Relaxed structures from a DFT study of the reaction Zn (adatom) + Al (top layer) → Zn (top layer) + Al (adatom) (an adatom's exchange into the top layer) on clean AlAs(110)

They can include metastable forms and reference structures, such as a clean host or a free molecule. Learned potentials proposed many of the starting structures, and made any amorphous part.

A slab (Al30As30H12Zn), relaxed in r2SCAN+rVV10 with the first 24 atoms held:
73
Lattice="12.0183 0 0 0 11.331 0 0 0 25" pbc="T T F"
H 0 0.912 6
H 4.006 0.912 6
H 8.012 0.912 6
H 2.003 3.366 6.041
H 6.009 3.366 6.041
H 10.015 3.366 6.041
H 0 6.578 6
H 4.006 6.578 6
H 8.012 6.578 6
H 2.003 9.031 6.041
H 6.009 9.031 6.041
H 10.015 9.031 6.041
Al 0 0 7.29
Al 4.006 0 7.29
Al 8.012 0 7.29
As 2.003 4.249 7.29
As 6.009 4.249 7.29
As 10.015 4.249 7.29
Al 0 5.665 7.29
Al 4.006 5.665 7.29
Al 8.012 5.665 7.29
As 2.003 9.915 7.29
As 6.009 9.915 7.29
As 10.015 9.915 7.29
As 4.011 1.345 9.319
As 8.007 1.347 9.318
As 0.001 1.358 9.308
Al 2.012 2.763 9.271
Al 6.009 2.766 9.272
Al 10.008 2.762 9.269
As 0 7.008 9.31
As 4.008 7.009 9.322
As 8.009 7.011 9.324
Al 2.002 8.423 9.264
Al 6.006 8.429 9.27
Al 10.017 8.42 9.257
As 6.013 4.144 11.316
As 10.008 4.146 11.301
As 2.015 4.151 11.303
Al 0.003 5.557 11.266
Al 4.011 5.583 11.3
Al 8.013 5.581 11.3
As 2.003 9.832 11.291
As 6.001 9.825 11.308
As 10.016 9.849 11.269
Al 0.009 11.272 11.28
Al 4.001 11.265 11.304
Al 8.001 11.256 11.293
As 0.01 6.966 13.24
As 8.029 1.342 13.315
As 0.007 1.411 13.27
As 3.981 1.366 13.321
As 4.002 7.02 13.306
As 8.023 7.02 13.313
Al 1.976 8.421 13.334
Al 10.057 8.409 13.269
Al 6.006 2.769 13.403
Al 10.013 2.825 13.413
Al 1.995 2.859 13.434
Al 6.011 8.428 13.367
Al 0.083 10.91 14.801
Al 3.976 5.178 14.885
Al 8.016 5.151 14.869
Al 4.016 10.831 14.851
Al 7.961 10.823 14.86
Al 11.978 5.477 15.234
As 10.083 9.718 15.419
As 5.993 4.011 15.517
As 10.009 4.016 15.532
As 1.996 9.648 15.498
As 5.999 9.626 15.537
As 1.966 4.073 15.562
Zn 11.396 7.644 16.328

A slab (Al30As30H12Zn), relaxed in r2SCAN+rVV10 with the first 24 atoms held:
73
Lattice="12.0183 0 0 0 11.331 0 0 0 25" pbc="T T F"
H 0 0.912 6
H 4.006 0.912 6
H 8.012 0.912 6
H 2.003 3.366 6.041
H 6.009 3.366 6.041
H 10.015 3.366 6.041
H 0 6.578 6
H 4.006 6.578 6
H 8.012 6.578 6
H 2.003 9.031 6.041
H 6.009 9.031 6.041
H 10.015 9.031 6.041
Al 0 0 7.29
Al 4.006 0 7.29
Al 8.012 0 7.29
As 2.003 4.249 7.29
As 6.009 4.249 7.29
As 10.015 4.249 7.29
Al 0 5.665 7.29
Al 4.006 5.665 7.29
Al 8.012 5.665 7.29
As 2.003 9.915 7.29
As 6.009 9.915 7.29
As 10.015 9.915 7.29
As 8.018 1.347 9.318
As 12.014 1.345 9.319
As 4.004 1.358 9.308
Al 1.994 2.764 9.271
Al 6.016 2.762 9.268
Al 10.016 2.766 9.272
As 4.006 7.008 9.31
As 8.016 7.011 9.323
As 12.016 7.009 9.322
Al 2.004 8.423 9.265
Al 6.008 8.42 9.257
Al 10.018 8.428 9.27
As 6.016 4.147 11.3
As 10.011 4.145 11.316
As 1.991 4.151 11.303
Al 4.003 5.558 11.267
Al 8.011 5.582 11.3
Al 12.013 5.583 11.301
As 2.003 9.831 11.292
As 6.009 9.849 11.269
As 10.023 9.824 11.307
Al 0.006 11.265 11.304
Al 3.996 11.271 11.28
Al 8.024 11.255 11.293
As 3.996 6.965 13.243
As 7.995 1.341 13.314
As 0.025 1.367 13.32
As 4 1.41 13.269
As 0.006 7.021 13.307
As 8.001 7.02 13.313
Al 2.031 8.422 13.338
Al 5.967 8.409 13.269
Al 6.011 2.824 13.411
Al 10.019 2.769 13.402
Al 2.012 2.857 13.433
Al 10.014 8.427 13.367
Al 3.924 10.909 14.802
Al 0.033 5.179 14.886
Al 8.01 5.151 14.87
Al 8.064 10.822 14.86
Al 12.009 10.833 14.851
Al 4.048 5.475 15.237
As 5.942 9.717 15.422
As 6.018 4.013 15.53
As 10.033 4.011 15.517
As 10.027 9.627 15.536
As 2.007 9.652 15.5
As 2.042 4.071 15.561
Zn 4.647 7.634 16.325

A slab (Al30As30H12Zn), relaxed in r2SCAN+rVV10 with the first 24 atoms held:
73
Lattice="12.0183 0 0 0 11.331 0 0 0 25" pbc="T T F"
H 0 0.912 6
H 4.006 0.912 6
H 8.012 0.912 6
H 2.003 3.366 6.041
H 6.009 3.366 6.041
H 10.015 3.366 6.041
H 0 6.578 6
H 4.006 6.578 6
H 8.012 6.578 6
H 2.003 9.031 6.041
H 6.009 9.031 6.041
H 10.015 9.031 6.041
Al 0 0 7.29
Al 4.006 0 7.29
Al 8.012 0 7.29
As 2.003 4.249 7.29
As 6.009 4.249 7.29
As 10.015 4.249 7.29
Al 0 5.665 7.29
Al 4.006 5.665 7.29
Al 8.012 5.665 7.29
As 2.003 9.915 7.29
As 6.009 9.915 7.29
As 10.015 9.915 7.29
As 8.018 1.345 9.32
As 12.012 1.345 9.32
As 4.006 1.36 9.306
Al 1.993 2.762 9.269
Al 6.019 2.762 9.268
Al 10.015 2.767 9.273
As 4.006 7.009 9.307
As 8.017 7.01 9.323
As 12.014 7.01 9.323
Al 2.003 8.422 9.262
Al 6.009 8.422 9.262
Al 10.015 8.431 9.271
As 1.989 4.149 11.3
As 6.023 4.148 11.299
As 10.015 4.138 11.322
Al 4.006 5.55 11.255
Al 8.017 5.582 11.3
Al 12.013 5.582 11.3
As 2.004 9.842 11.281
As 6.009 9.842 11.281
As 10.016 9.828 11.309
Al 4.006 11.274 11.277
Al 8.015 11.262 11.303
Al 12.016 11.262 11.304
As 4.006 6.961 13.221
As 0.025 1.348 13.33
As 7.987 1.348 13.33
As 4.006 1.426 13.258
As 0.007 7.022 13.308
As 8.005 7.022 13.308
Al 2.041 8.411 13.3
Al 5.971 8.411 13.298
Al 2.003 2.85 13.426
Al 6.009 2.849 13.425
Al 10.015 2.762 13.413
Al 10.015 8.428 13.366
Al 4.003 10.927 14.786
Al 0.016 5.172 14.88
Al 7.997 5.171 14.88
Al 8.032 10.813 14.867
Al 12 10.814 14.867
Al 4.007 5.487 15.222
As 10.016 4.015 15.521
As 2.021 4.056 15.549
As 5.993 4.055 15.548
As 10.016 9.619 15.54
As 2.066 9.668 15.464
As 5.945 9.67 15.461
Zn 4.024 7.747 16.309

A slab (Al30As30H12Zn), relaxed in r2SCAN+rVV10 with the first 24 atoms held:
73
Lattice="12.0183 0 0 0 11.331 0 0 0 22.5" pbc="T T F"
H 0 0.912 6
H 4.006 0.912 6
H 8.012 0.912 6
H 2.003 3.366 6.041
H 6.009 3.366 6.041
H 10.015 3.366 6.041
H 0 6.578 6
H 4.006 6.578 6
H 8.012 6.578 6
H 2.003 9.031 6.041
H 6.009 9.031 6.041
H 10.015 9.031 6.041
Al 0 0 7.29
Al 4.006 0 7.29
Al 8.012 0 7.29
As 2.003 4.249 7.29
As 6.009 4.249 7.29
As 10.015 4.249 7.29
Al 0 5.665 7.29
Al 4.006 5.665 7.29
Al 8.012 5.665 7.29
As 2.003 9.915 7.29
As 6.009 9.915 7.29
As 10.015 9.915 7.29
As 4.011 1.345 9.32
As 8.007 1.348 9.316
As 0.004 1.358 9.308
Al 2.013 2.764 9.271
Al 6.008 2.766 9.272
Al 10.01 2.76 9.267
As 0.001 7.008 9.309
As 4.009 7.01 9.322
As 8.008 7.01 9.324
Al 2.003 8.422 9.263
Al 6.006 8.428 9.27
Al 10.017 8.418 9.257
As 6.013 4.144 11.316
As 10.008 4.145 11.298
As 2.017 4.152 11.304
Al 0.002 5.556 11.263
Al 4.012 5.585 11.301
Al 8.014 5.579 11.298
As 2.005 9.831 11.29
As 6.003 9.826 11.306
As 10.018 9.849 11.268
Al 0.011 11.271 11.279
Al 4.001 11.265 11.306
Al 8.003 11.257 11.29
As 0.01 6.965 13.236
As 8.029 1.343 13.313
As 0.008 1.41 13.268
As 3.979 1.366 13.322
As 4.001 7.021 13.305
As 8.025 7.022 13.311
Al 1.975 8.42 13.332
Al 10.058 8.409 13.267
Al 6.004 2.768 13.401
Al 10.013 2.824 13.41
Al 1.993 2.86 13.436
Al 6.011 8.428 13.364
Al 4.018 10.83 14.849
Al 0.083 10.909 14.798
Al 3.98 5.182 14.887
Al 8.019 5.152 14.861
Al 7.964 10.824 14.857
Al 11.982 5.48 15.232
As 10.084 9.718 15.417
As 5.996 4.013 15.512
As 10.011 4.019 15.526
As 1.996 9.647 15.497
As 6.001 9.625 15.533
As 1.968 4.074 15.56
Zn 11.409 7.648 16.322

A slab (Al30As30H12Zn), relaxed in r2SCAN+rVV10 with the first 24 atoms held:
73
Lattice="12.0183 0 0 0 11.331 0 0 0 22.5" pbc="T T F"
H 0 0.912 6
H 4.006 0.912 6
H 8.012 0.912 6
H 2.003 3.366 6.041
H 6.009 3.366 6.041
H 10.015 3.366 6.041
H 0 6.578 6
H 4.006 6.578 6
H 8.012 6.578 6
H 2.003 9.031 6.041
H 6.009 9.031 6.041
H 10.015 9.031 6.041
Al 0 0 7.29
Al 4.006 0 7.29
Al 8.012 0 7.29
As 2.003 4.249 7.29
As 6.009 4.249 7.29
As 10.015 4.249 7.29
Al 0 5.665 7.29
Al 4.006 5.665 7.29
Al 8.012 5.665 7.29
As 2.003 9.915 7.29
As 6.009 9.915 7.29
As 10.015 9.915 7.29
As 0.008 1.338 9.323
As 3.995 1.343 9.325
As 8.016 1.368 9.296
Al 1.997 2.766 9.273
Al 5.995 2.755 9.265
Al 10.036 2.761 9.268
As 0.008 7.01 9.324
As 3.997 7.01 9.322
As 8.012 7.006 9.313
Al 2.001 8.439 9.282
Al 6.006 8.417 9.252
Al 10.019 8.422 9.262
Al 8.011 5.514 11.239
As 2.004 4.121 11.333
As 5.986 4.131 11.304
As 10.04 4.148 11.301
Al 0.016 5.583 11.303
Al 3.996 5.567 11.287
As 1.994 9.829 11.328
As 6.008 9.862 11.251
As 10.021 9.863 11.266
Al 0.009 11.293 11.339
Al 3.988 11.263 11.314
Al 8.017 11.286 11.264
As 8.02 1.46 13.231
As 8.018 6.964 13.197
Al 6.036 8.399 13.221
As 4.015 7.01 13.283
As 12.016 7.034 13.304
Al 9.989 8.429 13.263
As 4.023 1.306 13.374
As 11.977 1.316 13.378
Al 1.971 2.727 13.428
Al 5.991 2.834 13.437
Al 10.05 2.846 13.43
Al 2.017 8.438 13.401
Al 8.036 10.96 14.733
Al 4.009 5.176 14.87
Al 12.004 5.186 14.876
Al 3.91 10.743 14.897
Zn 0.179 10.818 14.916
Al 7.997 5.469 15.219
As 6.111 9.684 15.386
As 9.913 9.666 15.432
As 1.998 4.024 15.519
As 9.996 4.075 15.549
As 6.011 4.058 15.552
As 2.032 9.493 15.624
Al 8.066 7.974 15.952
